Relaxed structures: Ni3AuBi8

Films of Ni3AuBi8 with (0001) faces were cut to different thicknesses. Each has the bulk's composition, and bare surfaces. Indices refer to the conventional cell of the ordered crystal (R-3). On the cubic axes of the simpler crystal in which Ni and Au aren't told apart, (0001) is of the type {111}. The in-plane lattice was held at the bulk's, and all atoms relaxed.

Ni3AuBi8 (R-3), relaxed in PBEsol:
{"group": "R-3", "cell": {"a": 9.388, "c": 11.214}, "sites": [["Au", "3b", 0, 0, 0.5], ["Bi", "6c", 0, 0, 0.1388], ["Bi", "18f", 0.0137, 0.2728, 0.6265], ["Ni", "9d", 0, 0.5, 0.5]]}

The (0001) surface of Ni3AuBi8 (R-3), 3.7 Å film, relaxed in r2SCAN:
12
Lattice="9.4673 0 0 -4.7337 8.1989 0 0 0 15.8373" pbc="T T F"
Bi 0 5.466 6.837
Bi 2.169 1.252 7.069
Bi 7.299 1.252 7.069
Bi 4.734 5.695 7.069
Ni 0 2.733 7.919
Au 4.734 2.733 7.919
Ni -2.367 6.832 7.919
Ni 2.367 6.832 7.919
Bi -2.169 4.214 8.768
Bi 2.169 4.214 8.768
Bi 0 7.97 8.768
Bi 0 0 9

The (0001) surface of Ni3AuBi8 (R-3), 3.7 Å film, relaxed in PBEsol:
12
Lattice="9.3879 0 0 -4.6939 8.1301 0 0 0 15.8373" pbc="T T F"
Bi 0 5.42 6.847
Bi 2.163 1.249 7.072
Bi 7.225 1.249 7.072
Bi 4.694 5.633 7.072
Ni 0 2.71 7.919
Au 4.694 2.71 7.919
Ni -2.347 6.775 7.919
Ni 2.347 6.775 7.919
Bi -2.163 4.171 8.765
Bi 2.163 4.171 8.765
Bi 0 7.917 8.765
Bi 0 0 8.99

The (0001) surface of Ni3AuBi8 (R-3), 7.5 Å film, relaxed in r2SCAN:
24
Lattice="9.4673 0 0 -4.7337 8.1989 0 0 0 19.5753" pbc="T T F"
Bi 4.118 0.126 6.719
Bi 7.299 3.504 6.719
Bi 2.784 4.569 6.719
Bi 0 0 7.607
Au 4.734 2.733 7.835
Ni -0.034 2.699 7.975
Ni 2.414 6.82 7.975
Ni -2.38 6.879 7.975
Bi 0 5.466 8.148
Bi 5.923 0.477 9.341
Bi 2.185 2.831 9.341
Bi 6.093 4.891 9.341
Bi -1.189 2.256 10.235
Bi 3.374 6.041 10.235
Bi -2.185 8.101 10.235
Bi 0 5.466 11.428
Ni 4.768 0.034 11.601
Ni 2.38 4.053 11.601
Ni 7.054 4.112 11.601
Au 0 0 11.741
Bi 4.734 2.733 11.969
Bi 0.615 2.607 12.857
Bi -2.784 6.363 12.857
Bi 2.168 7.428 12.857

The (0001) surface of Ni3AuBi8 (R-3), 7.5 Å film, relaxed in PBEsol:
24
Lattice="9.3879 0 0 -4.6939 8.1301 0 0 0 19.5753" pbc="T T F"
Bi 4.165 0.11 6.763
Bi 7.21 3.552 6.763
Bi 2.707 4.468 6.763
Bi 0 0 7.627
Ni 0.037 2.726 7.914
Au 4.694 2.71 7.895
Ni -2.352 6.735 7.914
Ni 2.315 6.8 7.914
Bi 0 5.42 8.192
Bi 5.848 0.473 9.426
Bi 2.18 2.829 9.426
Bi 6.054 4.828 9.426
Bi -1.154 2.237 10.149
Bi 3.334 6.013 10.149
Bi -2.18 8.011 10.149
Bi 0 5.42 11.383
Au 0 0 11.681
Ni -2.315 4.041 11.662
Ni 2.352 4.105 11.662
Ni -0.037 8.114 11.662
Bi 4.694 2.71 11.948
Bi 0.529 2.6 12.812
Bi -2.707 6.372 12.812
Bi 2.178 7.288 12.812

The (0001) surface of Ni3AuBi8 (R-3), 11.2 Å film, relaxed in r2SCAN:
36
Lattice="9.4673 0 0 -4.7337 8.1989 0 0 0 23.3133" pbc="T T F"
Bi 3.119 0.654 6.689
Bi 7.341 2.374 6.689
Bi 3.741 5.171 6.689
Bi 0 0 7.642
Au 4.734 2.733 7.899
Bi 0 5.466 7.89
Ni -0.084 2.81 8.076
Ni 2.342 6.722 8.076
Ni -2.258 6.866 8.076
Bi 5.887 0.455 9.299
Bi 2.184 2.873 9.299
Bi 6.13 4.871 9.299
Bi 2.539 0.01 10.271
Bi 8.189 2.194 10.271
Bi 3.473 5.995 10.271
Bi 0 5.466 11.071
Au 0 0 11.657
Ni 4.734 0 11.657
Ni -2.367 4.099 11.657
Ni 2.367 4.099 11.657
Bi 4.734 2.733 12.243
Bi 1.261 2.204 13.042
Bi -3.455 6.005 13.042
Bi 2.194 8.189 13.042
Bi -1.396 3.328 14.015
Bi 2.55 5.326 14.015
Bi -1.154 7.744 14.015
Ni 6.992 1.333 15.237
Ni 2.392 1.477 15.237
Ni 4.817 5.389 15.237
Bi 4.734 2.733 15.423
Au 0 5.466 15.415
Bi 0 0 15.672
Bi 0.993 3.028 16.625
Bi -2.608 5.825 16.625
Bi 1.615 7.545 16.625

The (0001) surface of Ni3AuBi8 (R-3), 11.2 Å film, relaxed in PBEsol:
36
Lattice="9.3879 0 0 -4.6939 8.1301 0 0 0 23.3133" pbc="T T F"
Bi 3.051 0.709 6.752
Bi 7.249 2.287 6.752
Bi 3.783 5.134 6.752
Bi 0 0 7.789
Au 4.694 2.71 7.94
Bi 0 5.42 7.903
Ni -0.066 2.779 8.058
Ni 2.32 6.684 8.058
Ni -2.254 6.797 8.058
Bi 5.822 0.433 9.315
Bi 2.158 2.871 9.315
Bi 6.102 4.826 9.315
Bi -1.245 2.182 10.279
Bi 3.427 5.961 10.279
Bi -2.182 8.118 10.279
Bi 0 5.42 11.101
Au 0 0 11.657
Ni 4.694 0 11.657
Ni -2.347 4.065 11.657
Ni 2.347 4.065 11.657
Bi 4.694 2.71 12.213
Bi 6.876 0.012 13.034
Bi 1.267 2.169 13.034
Bi 5.939 5.948 13.034
Bi -1.408 3.304 13.998
Bi 2.536 5.259 13.998
Bi -1.128 7.697 13.998
Ni 6.948 1.333 15.255
Ni 2.374 1.447 15.255
Ni 4.76 5.351 15.255
Bi 4.694 2.71 15.41
Au 0 5.42 15.373
Bi 0 0 15.524
Bi 0.911 2.996 16.562
Bi -2.555 5.843 16.562
Bi 1.643 7.421 16.562
